Relaxed structures: F-43m GaAs(110) on I4/mmm K2HgO2(001)

2 cells of GaAs(110) on 3 of K2HgO2(001), with [1-10] along [010]; the film is strained by +2.4% and −3.5% in the plane and −0.2% along its normal. The learned potential PET-MAD placed the film on the substrate, for up to three pairs of terminations. DFT then relaxed up to 6 Å on each side of the interface, with the rest of the substrate held and the rest of the film rigid, and the same atoms of each slab alone.

The interface (24 As, 24 Ga, 9 Hg, 18 K and 18 O atoms), relaxed in r2SCAN+rVV10:
93
Lattice="3.856 0 0 0 11.5679 0 0 0 57.6" pbc="T T F"
K 1.935 1.931 6.583
K 1.935 5.787 6.583
K 1.935 9.643 6.583
O 0.008 0.003 7.004
O 0.008 3.859 7.004
O 0.008 7.715 7.004
Hg 0.004 0.003 8.978
Hg 0.004 3.859 8.978
Hg 0.004 7.715 8.978
O 3.851 -0.001 10.949
O 3.851 3.855 10.949
O 3.851 7.711 10.949
K 1.928 1.928 11.335
K 1.928 5.784 11.335
K 1.928 9.64 11.335
K 0 0 13.574
K 0 3.856 13.574
K 0 7.712 13.574
O 1.928 1.928 13.965
O 1.928 5.784 13.965
O 1.928 9.64 13.965
Hg 1.928 1.928 15.951
Hg 1.928 5.784 15.951
Hg 1.928 9.64 15.951
O 1.928 1.928 17.938
O 1.928 5.784 17.938
O 1.928 9.64 17.938
K 0 0 18.329
K 0 3.856 18.329
K 0 7.712 18.329
K 1.928 1.928 20.568
K 1.928 5.784 20.568
K 1.928 9.64 20.568
O 0 0 20.957
O 0 3.859 20.951
O 0 7.709 20.987
Hg 3.855 0.005 22.927
Hg 0 3.866 22.921
Hg 0 7.681 22.959
O 3.852 0.004 24.893
O 3.855 3.857 24.885
O 3.854 7.674 24.928
K 1.926 1.933 25.271
K 1.924 9.639 25.291
K 1.928 5.746 25.395
As 2.006 2.998 28.587
As 2.008 8.743 28.597
Ga 0.078 1.754 29.266
Ga 0.08 7.517 29.28
Ga 2.006 4.205 30.742
Ga 2.006 9.992 30.729
As 0.078 5.683 30.839
As 0.078 11.476 30.82
Ga 0.079 1.345 32.825
As 2.007 2.825 32.791
Ga 0.078 7.138 32.831
As 2.006 8.617 32.787
Ga 2.006 4.23 34.803
As 0.078 5.701 34.803
Ga 2.006 10.014 34.803
As 0.078 11.485 34.803
Ga 0.078 1.338 36.797
As 2.006 2.809 36.797
Ga 0.078 7.122 36.797
As 2.006 8.593 36.797
Ga 2.006 4.23 38.792
As 0.078 5.701 38.792
Ga 2.006 10.014 38.792
As 0.078 11.485 38.792
Ga 0.078 1.338 40.786
As 2.006 2.809 40.786
Ga 0.078 7.122 40.786
As 2.006 8.593 40.786
Ga 2.006 4.23 42.78
As 0.078 5.701 42.78
Ga 2.006 10.014 42.78
As 0.078 11.485 42.78
Ga 0.078 1.338 44.774
As 2.006 2.809 44.774
Ga 0.078 7.122 44.774
As 2.006 8.593 44.774
Ga 2.009 4.246 46.749
Ga 2.009 10.03 46.749
As 0.081 5.728 46.784
As 0.081 11.512 46.784
As 2.011 2.797 48.739
As 2.011 8.581 48.739
Ga 0.085 1.321 48.851
Ga 0.085 7.105 48.851
Ga 2.006 4.636 50.3
Ga 2.006 10.42 50.3
As 0.079 0.086 50.993
As 0.079 5.87 50.993

The strained slab of F-43m GaAs(110) alone (24 As and 24 Ga atoms), relaxed in r2SCAN+rVV10:
48
Lattice="3.856 0 0 0 11.5679 0 0 0 35.84" pbc="T T F"
As 2.006 2.989 6.717
As 2.006 8.774 6.716
Ga 0.077 1.756 7.407
Ga 0.077 7.541 7.409
Ga 2.013 4.223 8.857
Ga 2.011 10.006 8.858
As 0.084 5.7 8.968
As 0.082 11.483 8.967
As 2.008 2.842 10.923
As 2.009 8.627 10.924
Ga 0.08 1.36 10.959
Ga 0.081 7.145 10.959
Ga 2.006 4.239 12.934
As 0.078 5.71 12.934
Ga 2.006 10.023 12.934
As 0.078 11.494 12.934
Ga 0.078 1.347 14.928
As 2.006 2.818 14.928
Ga 0.078 7.131 14.928
As 2.006 8.602 14.928
Ga 2.006 4.239 16.922
As 0.078 5.71 16.922
Ga 2.006 10.023 16.922
As 0.078 11.494 16.922
Ga 0.078 1.347 18.917
As 2.006 2.818 18.917
Ga 0.078 7.131 18.917
As 2.006 8.602 18.917
Ga 2.006 4.239 20.911
As 0.078 5.71 20.911
Ga 2.006 10.023 20.911
As 0.078 11.494 20.911
Ga 0.078 1.347 22.905
As 2.006 2.818 22.905
Ga 0.078 7.131 22.905
As 2.006 8.602 22.905
Ga 2.009 4.255 24.88
As 0.081 5.737 24.915
Ga 2.009 10.039 24.88
As 0.081 11.521 24.915
As 2.011 2.805 26.87
As 2.011 8.589 26.87
Ga 0.085 1.33 26.982
Ga 0.085 7.114 26.982
Ga 2.006 4.645 28.431
Ga 2.006 10.429 28.431
As 0.078 0.095 29.124
As 0.078 5.878 29.124
